Relaxed structures from a DFT study of the gas-phase silylation MoO2I2 + Si2H6 → MoO2(SiH3)I + SiH3I

They can include metastable forms and fragments. Learned potentials proposed many of the starting structures.

A free molecule (3 H, 1 I, 1 Mo, 2 O and 1 Si atoms, singlet), relaxed in ωB97X-D3(BJ):
8
pbc="F F F"
Mo 0.611 0.837 -0.739
I -1.096 2.727 -1.078
O 1.979 1.22 0.13
O 1.021 -0.044 -2.092
Si -0.469 -0.938 0.736
H -1.693 -1.435 0.055
H 0.484 -2.053 0.955
H -0.835 -0.313 2.034

The products' complex (6 H, 2 I, 1 Mo, 2 O and 2 Si atoms, singlet), relaxed in ωB97X-D3(BJ):
13
pbc="F F F"
Mo -0.075 -0.203 -0.539
I -1.797 0.451 -2.513
I 0.058 2.633 -0.315
O 1.521 -0.558 -0.896
O -0.426 -0.386 1.098
Si 1.2 2.331 1.856
H 2.213 1.284 1.632
H 1.804 3.643 2.17
H 0.154 1.95 2.822
Si -1.037 -2.446 -1.248
H -2.495 -2.491 -0.987
H -0.752 -2.73 -2.674
H -0.367 -3.479 -0.407
